Relaxed structures: Fm-3m K2O(111) on P-3m1 SnSe2(0001)

3 cells of K2O(111) on 4 of SnSe2(0001), with [11-2] along [11-20]; the film is strained by −1.1% and −1.1% in the plane and +1.4% along its normal. The learned potential PET-MAD placed the film on the substrate, for up to three pairs of terminations. DFT then relaxed up to 6 Å on each side of the interface, with the rest of the substrate held and the rest of the film rigid, and the same atoms of each slab alone.

The interface (30 K, 15 O, 32 Se and 16 Sn atoms), relaxed in r2SCAN+rVV10:
93
Lattice="7.669 0 0 -3.8345 6.6416 0 0 0 56" pbc="T T F"
Se 1.925 1.112 7.178
Se 5.759 1.112 7.178
Se 0.008 4.433 7.178
Se 3.842 4.433 7.178
Sn 0.008 0.003 8.746
Sn 3.842 0.003 8.746
Sn -1.909 3.324 8.746
Sn 1.925 3.324 8.746
Se 0.005 2.217 10.32
Se 3.839 2.217 10.32
Se -1.912 5.537 10.32
Se 1.922 5.537 10.32
Se 1.917 1.107 13.353
Se 5.752 1.107 13.353
Se 0 4.428 13.353
Se 3.835 4.428 13.353
Sn 0 0 14.928
Sn 3.834 0 14.928
Sn -1.917 3.321 14.928
Sn 1.917 3.321 14.928
Se 0 2.214 16.504
Se 3.835 2.214 16.504
Se -1.917 5.535 16.504
Se 1.917 5.535 16.504
Se 1.917 1.107 19.573
Se 5.752 1.107 19.573
Se 0 4.428 19.573
Se 3.835 4.428 19.573
Sn 0 0 21.149
Sn 3.834 0 21.149
Sn -1.917 3.321 21.149
Sn 1.917 3.321 21.149
Se 0 2.214 22.724
Se 3.835 2.214 22.724
Se -1.917 5.535 22.724
Se 1.917 5.535 22.724
Se -0.005 4.423 25.749
Se 1.913 1.092 25.752
Se 5.755 1.103 25.752
Se 3.826 4.425 25.751
Sn 1.91 3.311 27.305
Sn 5.752 3.318 27.305
Sn 0.002 6.631 27.307
Sn 3.833 6.633 27.311
Se 0.008 2.212 28.932
Se 3.835 2.206 28.872
Se -1.911 5.513 28.933
Se 1.906 5.528 28.933
K 0.011 4.38 31.729
K 3.845 6.604 31.728
K 3.846 2.159 32.03
O 6.393 2.16 33.107
O 2.577 4.365 33.108
O -1.259 6.602 33.106
K 1.245 2.163 33.864
K -2.519 4.416 33.854
K 1.315 6.547 33.859
K 6.386 2.159 35.759
K 2.577 4.36 35.76
K -1.258 6.597 35.759
O 1.289 2.157 36.736
O 5.127 4.373 36.736
O 1.292 6.583 36.736
K 3.848 2.157 37.62
K 0.014 4.371 37.62
K 3.848 6.584 37.62
K 1.291 2.158 39.466
K 5.126 4.371 39.466
K 1.291 6.585 39.466
O 3.85 2.157 40.397
O 0.015 4.371 40.397
O 3.85 6.585 40.397
K 6.404 2.157 41.325
K 2.57 4.371 41.325
K -1.265 6.584 41.325
K 3.848 2.158 43.17
K 0.013 4.371 43.17
K 3.848 6.585 43.17
O 6.409 2.155 44.08
O 2.575 4.369 44.08
O -1.26 6.582 44.08
K 1.291 2.153 45.016
K 5.125 4.367 45.016
K 1.291 6.581 45.016
K 6.409 2.154 46.851
K 2.574 4.368 46.851
K -1.26 6.582 46.851
O 1.295 2.151 47.775
O 5.13 4.365 47.775
O 1.295 6.579 47.775
K 3.853 2.15 48.839
K 0.018 4.364 48.839
K 3.853 6.578 48.839

The strained slab of Fm-3m K2O(111) alone (30 K and 15 O atoms), relaxed in r2SCAN+rVV10:
45
Lattice="7.669 0 0 -3.8345 6.6416 0 0 0 30.24" pbc="T T F"
K 3.845 2.153 6.721
K 0.011 4.367 6.721
K 3.845 6.58 6.721
O 6.403 2.153 7.729
O 2.568 4.367 7.729
O -1.266 6.581 7.729
K 1.29 2.153 8.653
K 5.124 4.367 8.653
K 1.29 6.58 8.653
K 6.404 2.154 10.489
K 2.57 4.368 10.489
K -1.265 6.581 10.489
O 1.293 2.154 11.414
O 5.128 4.368 11.414
O 1.293 6.582 11.414
K 3.85 2.154 12.346
K 0.016 4.368 12.346
K 3.85 6.582 12.346
K 1.294 2.155 14.191
K 5.128 4.369 14.191
K 1.294 6.583 14.191
O 3.852 2.155 15.123
O 0.018 4.369 15.123
O 3.852 6.582 15.123
K 6.407 2.154 16.051
K 2.572 4.368 16.051
K -1.262 6.582 16.051
K 3.85 2.155 17.896
K 0.016 4.369 17.896
K 3.85 6.583 17.896
O 6.411 2.152 18.806
O 2.577 4.366 18.806
O -1.258 6.58 18.806
K 1.293 2.151 19.741
K 5.128 4.365 19.741
K 1.293 6.579 19.741
K 6.411 2.151 21.576
K 2.577 4.365 21.576
K -1.258 6.579 21.576
O 1.298 2.149 22.501
O 5.132 4.362 22.501
O 1.297 6.576 22.501
K 3.855 2.148 23.565
K 0.02 4.362 23.565
K 3.855 6.575 23.565
